Relaxed structures: Pnnm NiSb2(010) on Fm-3m Ir(100)

3 cells of NiSb2(010) on 8 of Ir(100), with [001] along [001]; the film is strained by −0.4% and −1.2% in the plane and +0.8% along its normal. The learned potential PET-MAD placed the film on the substrate, for up to three pairs of terminations. DFT then relaxed up to 6 Å on each side of the interface, with the rest of the substrate held and the rest of the film rigid, and the same atoms of each slab alone.

The interface (56 Ir, 12 Ni and 24 Sb atoms), relaxed in r2SCAN+rVV10:
92
Lattice="2.71 2.71 0 -10.8402 10.8402 0 0 0 38.4" pbc="T T F"
Ir -2.705 2.704 6.961
Ir 0.005 2.704 6.961
Ir -5.415 5.414 6.961
Ir -2.705 5.414 6.961
Ir -8.125 8.124 6.961
Ir -5.415 8.124 6.961
Ir -10.835 10.834 6.961
Ir -8.125 10.835 6.961
Ir -1.352 4.062 8.786
Ir 1.358 4.062 8.786
Ir -4.062 6.772 8.786
Ir -1.352 6.772 8.786
Ir -6.772 9.482 8.786
Ir -4.062 9.482 8.786
Ir -9.482 12.192 8.786
Ir -6.772 12.192 8.786
Ir -2.709 2.709 10.714
Ir 0.001 2.709 10.714
Ir -5.419 5.419 10.714
Ir -2.709 5.419 10.714
Ir -8.129 8.129 10.714
Ir -5.419 8.129 10.714
Ir -10.839 10.839 10.714
Ir -8.129 10.839 10.714
Ir -1.355 1.355 12.645
Ir 1.355 1.355 12.645
Ir -4.065 4.065 12.645
Ir -1.355 4.065 12.645
Ir -6.775 6.775 12.645
Ir -4.065 6.775 12.645
Ir -9.485 9.485 12.645
Ir -6.775 9.485 12.645
Ir -2.697 2.706 14.557
Ir 0.013 2.714 14.559
Ir -2.721 5.419 14.563
Ir -5.416 8.129 14.555
Ir -2.717 8.129 14.573
Ir -10.83 10.84 14.553
Ir -8.126 10.844 14.583
Ir -5.423 10.836 14.571
Ir -1.326 1.351 16.463
Ir -1.355 4.074 16.469
Ir -1.362 6.748 16.475
Ir -6.774 6.778 16.484
Ir -4.063 6.786 16.499
Ir -9.493 9.498 16.497
Ir -6.764 9.476 16.485
Ir -9.469 12.201 16.489
Ir -2.661 2.696 18.297
Ir 0.006 0.019 18.365
Ir -0.004 2.757 18.372
Ir -5.386 5.395 18.375
Ir -2.763 5.391 18.355
Ir -5.417 8.141 18.356
Ir -8.176 8.183 18.369
Ir -8.095 10.797 18.386
Ni -1.303 1.591 20.243
Sb -6.789 6.792 20.159
Sb -9.406 12.183 20.237
Sb -1.326 5.806 20.429
Ni -7.605 9.161 20.753
Ni -3.924 5.442 21.045
Sb -0.282 3.551 21.967
Sb -7.028 11.308 21.951
Sb -3.511 7.617 22.185
Sb -6.754 8.249 23.208
Sb 0.537 0.902 23.377
Sb -3.198 4.475 23.362
Ni -0.838 4.799 24.226
Ni -7.97 12.092 24.238
Ni -4.408 8.567 24.255
Sb -1.186 2.43 25.117
Sb -4.751 6.173 25.146
Sb -8.323 9.736 25.098
Sb 1.999 2.071 26.495
Sb -1.615 5.684 26.495
Sb -5.228 9.298 26.495
Ni -0.367 1.727 27.379
Ni -3.981 5.34 27.379
Ni -7.594 8.954 27.379
Sb -0.015 4.087 28.238
Sb -3.629 7.7 28.238
Sb -7.242 11.313 28.238
Sb 0.306 1.051 29.832
Sb -3.308 4.665 29.832
Sb -6.921 8.278 29.832
Ni -0.849 4.912 30.373
Ni -4.462 8.526 30.373
Ni -8.076 12.139 30.373
Sb -1.374 2.729 31.506
Sb -4.987 6.342 31.506
Sb -8.601 9.955 31.506

The strained slab of Pnnm NiSb2(010) alone (12 Ni and 24 Sb atoms), relaxed in r2SCAN+rVV10:
36
Lattice="2.71 2.71 0 -10.8402 10.8402 0 0 0 25.6" pbc="T T F"
Sb 1.839 2.291 7.086
Sb -1.775 5.904 7.086
Sb -5.388 9.518 7.086
Ni -0.359 1.779 8.19
Ni -3.973 5.392 8.19
Ni -7.586 9.006 8.19
Sb -0.096 4.226 8.779
Sb -3.709 7.839 8.779
Sb -7.323 11.452 8.779
Sb 0.508 0.913 10.32
Sb -3.105 4.526 10.32
Sb -6.718 8.14 10.32
Ni -0.759 4.89 11.239
Ni -4.372 8.504 11.239
Ni -7.985 12.117 11.239
Sb -1.091 2.513 12.109
Sb -4.705 6.127 12.109
Sb -8.318 9.74 12.109
Sb 2.061 2.072 13.488
Sb -1.552 5.686 13.488
Sb -5.166 9.299 13.488
Ni -0.305 1.728 14.372
Ni -3.918 5.342 14.372
Ni -7.532 8.955 14.372
Sb 0.047 4.088 15.23
Sb -3.567 7.701 15.23
Sb -7.18 11.315 15.23
Sb 0.368 1.053 16.824
Sb -3.245 4.666 16.824
Sb -6.859 8.279 16.824
Ni -0.787 4.914 17.366
Ni -4.4 8.527 17.366
Ni -8.013 12.14 17.366
Sb -1.312 2.73 18.499
Sb -4.925 6.343 18.499
Sb -8.539 9.957 18.499
